Relaxed structures from a DFT study of Mo(HCl)N adsorbed on Mo/N-terminated β-Mo2N(001)

They can include metastable forms and reference structures, such as a clean host or a free molecule. Learned potentials proposed many of the starting structures, and made any amorphous part.

A slab (ClHMo73N37), relaxed in rev-vdW-DF2 with the first 72 atoms held:
112
Lattice="12.0037 0 0 -3.0009 9.0027 0 0 0 27.5" pbc="T T F"
Mo 1.511 1.5 6
Mo 7.512 1.5 6
Mo -1.49 4.501 6
Mo 4.511 4.501 6
Mo 1.51 7.502 6
Mo 7.512 7.502 6
N 0.01 0 6.094
N 6.012 0 6.094
N 3.011 3.001 6.094
N 9.013 3.001 6.094
N 0.01 6.002 6.094
N 6.012 6.002 6.094
Mo 4.511 1.5 6.189
Mo 10.513 1.5 6.189
Mo 1.511 4.501 6.189
Mo 7.512 4.501 6.189
Mo -1.49 7.502 6.189
Mo 4.511 7.502 6.189
Mo 3.011 0 7.997
Mo 9.013 0 7.997
Mo 0.01 3.001 7.997
Mo 6.012 3.001 7.997
Mo 3.011 6.002 7.997
Mo 9.013 6.002 7.997
N 1.511 1.5 8.091
N 7.512 1.5 8.091
N -1.49 4.501 8.091
N 4.511 4.501 8.091
N 1.51 7.502 8.091
N 7.512 7.502 8.091
Mo 0.01 0 8.185
Mo 6.012 0 8.185
Mo 3.011 3.001 8.185
Mo 9.013 3.001 8.185
Mo 0.01 6.002 8.185
Mo 6.012 6.002 8.185
Mo 4.511 1.5 9.993
Mo 10.513 1.5 9.993
Mo 1.511 4.501 9.993
Mo 7.512 4.501 9.993
Mo -1.49 7.502 9.993
Mo 4.511 7.502 9.993
N 3.011 0 10.088
N 9.013 0 10.088
N 0.01 3.001 10.088
N 6.012 3.001 10.088
N 3.011 6.002 10.088
N 9.013 6.002 10.088
Mo 1.511 1.5 10.182
Mo 7.512 1.5 10.182
Mo -1.49 4.501 10.182
Mo 4.511 4.501 10.182
Mo 1.51 7.502 10.182
Mo 7.512 7.502 10.182
Mo 0.01 0 11.99
Mo 6.012 0 11.99
Mo 3.011 3.001 11.99
Mo 9.013 3.001 11.99
Mo 0.01 6.002 11.99
Mo 6.012 6.002 11.99
N 4.511 1.5 12.084
N 10.513 1.5 12.084
N 1.511 4.501 12.084
N 7.512 4.501 12.084
N -1.49 7.502 12.084
N 4.511 7.502 12.084
Mo 3.011 0 12.178
Mo 9.013 0 12.178
Mo 0.01 3.001 12.178
Mo 6.012 3.001 12.178
Mo 3.011 6.002 12.178
Mo 9.013 6.002 12.178
N 0.014 6.019 14.029
N 6.006 6.006 14.04
N 11.997 0.011 14.057
Mo 1.55 1.507 14.139
N 3.018 2.997 14.082
N 9.016 3.016 14.054
Mo -1.489 4.531 14.133
Mo 4.499 4.508 14.09
N 3.025 9 14.062
Mo 10.435 1.438 14.196
Mo 7.539 1.482 14.161
Mo 1.536 4.545 14.238
Mo -1.509 7.526 14.237
Mo 1.535 7.463 14.161
Mo 7.501 7.501 14.162
Mo 4.501 1.494 14.259
Mo 7.514 4.509 14.255
Mo 4.549 7.538 14.253
Mo 3.011 0.012 15.994
Mo 11.986 0.014 16.048
Mo -0.01 2.99 16.047
Mo 6.05 2.987 15.961
Mo 6.056 6.043 16.037
Mo 9.025 6.007 15.992
Mo 6.011 8.999 16.008
Mo 5.983 0.007 16.052
Mo 8.987 2.971 16.051
Mo 2.959 5.871 16.129
Mo 0.043 6.092 16.092
Mo 2.873 3.082 16.157
N 4.651 4.474 16.152
N 1.528 1.426 16.3
N 7.508 1.463 16.348
N 10.443 4.534 16.255
N 7.521 7.517 16.347
N 1.537 7.553 16.34
H 10.542 1.571 16.359
N 2.629 4.476 17.66
Mo 0.809 4.436 17.869
Cl -0.309 4.295 19.865

A slab (ClHMo73N37), relaxed in rev-vdW-DF2 with the first 72 atoms held:
112
Lattice="12.0037 0 0 -3.0009 9.0027 0 0 0 27.5" pbc="T T F"
Mo 1.511 1.5 6
Mo 7.512 1.5 6
Mo -1.49 4.501 6
Mo 4.511 4.501 6
Mo 1.51 7.502 6
Mo 7.512 7.502 6
N 0.01 0 6.094
N 6.012 0 6.094
N 3.011 3.001 6.094
N 9.013 3.001 6.094
N 0.01 6.002 6.094
N 6.012 6.002 6.094
Mo 4.511 1.5 6.189
Mo 10.513 1.5 6.189
Mo 1.511 4.501 6.189
Mo 7.512 4.501 6.189
Mo -1.49 7.502 6.189
Mo 4.511 7.502 6.189
Mo 3.011 0 7.997
Mo 9.013 0 7.997
Mo 0.01 3.001 7.997
Mo 6.012 3.001 7.997
Mo 3.011 6.002 7.997
Mo 9.013 6.002 7.997
N 1.511 1.5 8.091
N 7.512 1.5 8.091
N -1.49 4.501 8.091
N 4.511 4.501 8.091
N 1.51 7.502 8.091
N 7.512 7.502 8.091
Mo 0.01 0 8.185
Mo 6.012 0 8.185
Mo 3.011 3.001 8.185
Mo 9.013 3.001 8.185
Mo 0.01 6.002 8.185
Mo 6.012 6.002 8.185
Mo 4.511 1.5 9.993
Mo 10.513 1.5 9.993
Mo 1.511 4.501 9.993
Mo 7.512 4.501 9.993
Mo -1.49 7.502 9.993
Mo 4.511 7.502 9.993
N 3.011 0 10.088
N 9.013 0 10.088
N 0.01 3.001 10.088
N 6.012 3.001 10.088
N 3.011 6.002 10.088
N 9.013 6.002 10.088
Mo 1.511 1.5 10.182
Mo 7.512 1.5 10.182
Mo -1.49 4.501 10.182
Mo 4.511 4.501 10.182
Mo 1.51 7.502 10.182
Mo 7.512 7.502 10.182
Mo 0.01 0 11.99
Mo 6.012 0 11.99
Mo 3.011 3.001 11.99
Mo 9.013 3.001 11.99
Mo 0.01 6.002 11.99
Mo 6.012 6.002 11.99
N 4.511 1.5 12.084
N 10.513 1.5 12.084
N 1.511 4.501 12.084
N 7.512 4.501 12.084
N -1.49 7.502 12.084
N 4.511 7.502 12.084
Mo 3.011 0 12.178
Mo 9.013 0 12.178
Mo 0.01 3.001 12.178
Mo 6.012 3.001 12.178
Mo 3.011 6.002 12.178
Mo 9.013 6.002 12.178
N 2.989 3.018 14.041
N 9.014 2.979 14.049
N 2.995 8.995 14.029
N 0.013 0 14.059
Mo 7.5 1.486 14.13
Mo 4.493 4.523 14.085
N 0 6.002 14.066
N 6.014 5.996 14.081
Mo 1.511 1.507 14.164
Mo 4.5 1.512 14.24
Mo 10.575 1.561 14.231
Mo -1.478 4.486 14.16
Mo 1.54 7.491 14.166
Mo 4.475 7.479 14.235
Mo 7.514 7.457 14.153
Mo 1.471 4.473 14.256
Mo 7.511 4.502 14.253
Mo -1.5 7.5 14.265
Mo 0 0.006 16.049
Mo 9.041 0.034 16.007
Mo 2.977 2.933 16.034
Mo 0.019 3.007 15.984
Mo 6.015 2.963 15.955
Mo 9.02 3.057 16.038
Mo 9.026 6.001 15.984
Mo -0.003 9.001 15.988
N 4.51 4.361 16.141
Mo 0.002 6 16.06
Mo 3.121 6.051 16.114
Mo 2.957 8.967 16.103
N 7.526 1.555 16.25
Mo 5.925 6.107 16.155
N 1.439 7.494 16.317
N 7.589 7.464 16.293
N 1.476 1.483 16.355
N -1.466 4.494 16.351
N 4.514 6.326 17.681
H 9.157 0.018 17.848
Mo 4.519 8.116 17.929
Cl 7.217 0.018 20.015

A slab (ClHMo73N37), relaxed in rev-vdW-DF2 with the first 72 atoms held:
112
Lattice="12.0037 0 0 -3.0009 9.0027 0 0 0 27.5" pbc="T T F"
Mo 1.511 1.5 6
Mo 7.512 1.5 6
Mo -1.49 4.501 6
Mo 4.511 4.501 6
Mo 1.51 7.502 6
Mo 7.512 7.502 6
N 0.01 0 6.094
N 6.012 0 6.094
N 3.011 3.001 6.094
N 9.013 3.001 6.094
N 0.01 6.002 6.094
N 6.012 6.002 6.094
Mo 4.511 1.5 6.189
Mo 10.513 1.5 6.189
Mo 1.511 4.501 6.189
Mo 7.512 4.501 6.189
Mo -1.49 7.502 6.189
Mo 4.511 7.502 6.189
Mo 3.011 0 7.997
Mo 9.013 0 7.997
Mo 0.01 3.001 7.997
Mo 6.012 3.001 7.997
Mo 3.011 6.002 7.997
Mo 9.013 6.002 7.997
N 1.511 1.5 8.091
N 7.512 1.5 8.091
N -1.49 4.501 8.091
N 4.511 4.501 8.091
N 1.51 7.502 8.091
N 7.512 7.502 8.091
Mo 0.01 0 8.185
Mo 6.012 0 8.185
Mo 3.011 3.001 8.185
Mo 9.013 3.001 8.185
Mo 0.01 6.002 8.185
Mo 6.012 6.002 8.185
Mo 4.511 1.5 9.993
Mo 10.513 1.5 9.993
Mo 1.511 4.501 9.993
Mo 7.512 4.501 9.993
Mo -1.49 7.502 9.993
Mo 4.511 7.502 9.993
N 3.011 0 10.088
N 9.013 0 10.088
N 0.01 3.001 10.088
N 6.012 3.001 10.088
N 3.011 6.002 10.088
N 9.013 6.002 10.088
Mo 1.511 1.5 10.182
Mo 7.512 1.5 10.182
Mo -1.49 4.501 10.182
Mo 4.511 4.501 10.182
Mo 1.51 7.502 10.182
Mo 7.512 7.502 10.182
Mo 0.01 0 11.99
Mo 6.012 0 11.99
Mo 3.011 3.001 11.99
Mo 9.013 3.001 11.99
Mo 0.01 6.002 11.99
Mo 6.012 6.002 11.99
N 4.511 1.5 12.084
N 10.513 1.5 12.084
N 1.511 4.501 12.084
N 7.512 4.501 12.084
N -1.49 7.502 12.084
N 4.511 7.502 12.084
Mo 3.011 0 12.178
Mo 9.013 0 12.178
Mo 0.01 3.001 12.178
Mo 6.012 3.001 12.178
Mo 3.011 6.002 12.178
Mo 9.013 6.002 12.178
N 0.024 0.008 14.042
N 0.031 5.971 14.044
N 6.007 6.018 14.05
Mo 7.489 1.573 14.141
N 3.02 2.995 14.066
N 9.003 3.005 14.063
Mo -1.485 4.477 14.105
Mo 7.503 7.544 14.143
N 3.002 9 14.057
Mo 1.472 1.53 14.176
Mo 10.553 1.51 14.232
Mo 4.501 4.523 14.161
Mo 4.44 7.427 14.221
Mo -1.477 7.453 14.227
Mo 1.507 7.492 14.161
Mo 4.54 1.515 14.261
Mo 1.556 4.525 14.256
Mo 7.511 4.497 14.256
Mo 5.995 3.004 15.998
Mo 0.051 6.049 16.041
Mo 2.998 5.992 15.994
Mo 6.029 5.971 16.041
Mo 9.006 6.047 15.968
Mo 0.028 8.997 15.985
Mo 3.033 8.988 16.048
Mo 5.919 8.977 16.003
Mo -0.115 2.94 16.127
Mo 9.115 2.888 16.134
Mo 3.033 2.998 16.06
Mo -2.783 8.967 16.1
N -1.502 4.625 16.174
N 7.433 1.546 16.312
N 4.501 4.526 16.345
N 1.541 7.518 16.348
N 7.502 7.505 16.269
N 1.602 1.533 16.351
Mo 10.47 0.707 17.728
N 10.505 2.532 17.663
Cl 6.917 8.336 19.772
H 7.989 8.387 20.532

A slab (ClHMo73N37), relaxed in rev-vdW-DF2 with the first 72 atoms held:
112
Lattice="12.0037 0 0 -3.0009 9.0027 0 0 0 27.5" pbc="T T F"
Mo 1.511 1.5 6
Mo 7.512 1.5 6
Mo -1.49 4.501 6
Mo 4.511 4.501 6
Mo 1.51 7.502 6
Mo 7.512 7.502 6
N 0.01 0 6.094
N 6.012 0 6.094
N 3.011 3.001 6.094
N 9.013 3.001 6.094
N 0.01 6.002 6.094
N 6.012 6.002 6.094
Mo 4.511 1.5 6.189
Mo 10.513 1.5 6.189
Mo 1.511 4.501 6.189
Mo 7.512 4.501 6.189
Mo -1.49 7.502 6.189
Mo 4.511 7.502 6.189
Mo 3.011 0 7.997
Mo 9.013 0 7.997
Mo 0.01 3.001 7.997
Mo 6.012 3.001 7.997
Mo 3.011 6.002 7.997
Mo 9.013 6.002 7.997
N 1.511 1.5 8.091
N 7.512 1.5 8.091
N -1.49 4.501 8.091
N 4.511 4.501 8.091
N 1.51 7.502 8.091
N 7.512 7.502 8.091
Mo 0.01 0 8.185
Mo 6.012 0 8.185
Mo 3.011 3.001 8.185
Mo 9.013 3.001 8.185
Mo 0.01 6.002 8.185
Mo 6.012 6.002 8.185
Mo 4.511 1.5 9.993
Mo 10.513 1.5 9.993
Mo 1.511 4.501 9.993
Mo 7.512 4.501 9.993
Mo -1.49 7.502 9.993
Mo 4.511 7.502 9.993
N 3.011 0 10.088
N 9.013 0 10.088
N 0.01 3.001 10.088
N 6.012 3.001 10.088
N 3.011 6.002 10.088
N 9.013 6.002 10.088
Mo 1.511 1.5 10.182
Mo 7.512 1.5 10.182
Mo -1.49 4.501 10.182
Mo 4.511 4.501 10.182
Mo 1.51 7.502 10.182
Mo 7.512 7.502 10.182
Mo 0.01 0 11.99
Mo 6.012 0 11.99
Mo 3.011 3.001 11.99
Mo 9.013 3.001 11.99
Mo 0.01 6.002 11.99
Mo 6.012 6.002 11.99
N 4.511 1.5 12.084
N 10.513 1.5 12.084
N 1.511 4.501 12.084
N 7.512 4.501 12.084
N -1.49 7.502 12.084
N 4.511 7.502 12.084
Mo 3.011 0 12.178
Mo 9.013 0 12.178
Mo 0.01 3.001 12.178
Mo 6.012 3.001 12.178
Mo 3.011 6.002 12.178
Mo 9.013 6.002 12.178
N 5.999 6.023 14.046
N 6.012 0.004 14.05
Mo 7.511 1.528 14.124
N 3.015 2.996 14.061
N 9 3.013 14.054
N 0.024 5.986 14.056
Mo 7.535 7.506 14.127
N -2.977 8.992 14.053
Mo 1.506 1.475 14.161
Mo 10.53 1.516 14.22
Mo 4.499 4.512 14.155
Mo 10.497 4.488 14.155
Mo 1.52 7.497 14.158
Mo 4.459 7.462 14.248
Mo 4.512 1.502 14.263
Mo 1.545 4.524 14.258
Mo 7.51 4.52 14.252
Mo -1.489 7.48 14.254
Mo 0.015 2.996 16.032
Mo 6.015 3.009 15.978
Mo 0.014 6.024 16.049
Mo 3.008 6.003 15.984
Mo 6.014 5.97 16.037
Mo 9.02 6.004 15.985
Mo 0.007 9.002 15.987
Mo 2.984 8.997 16.045
Mo 9.017 0.013 16.096
Mo 11.931 0.107 16.119
Mo 9.13 2.925 16.116
Mo 3.031 3.012 16.058
N 7.455 1.538 16.246
N 7.536 7.45 16.25
N 1.566 1.497 16.3
N -1.472 4.541 16.297
N 4.5 4.518 16.341
N 1.516 7.496 16.343
Mo 10.502 1.474 17.923
N 9.252 0.245 18.068
Cl -0.08 2.796 19.62
H -0.453 2.368 20.819
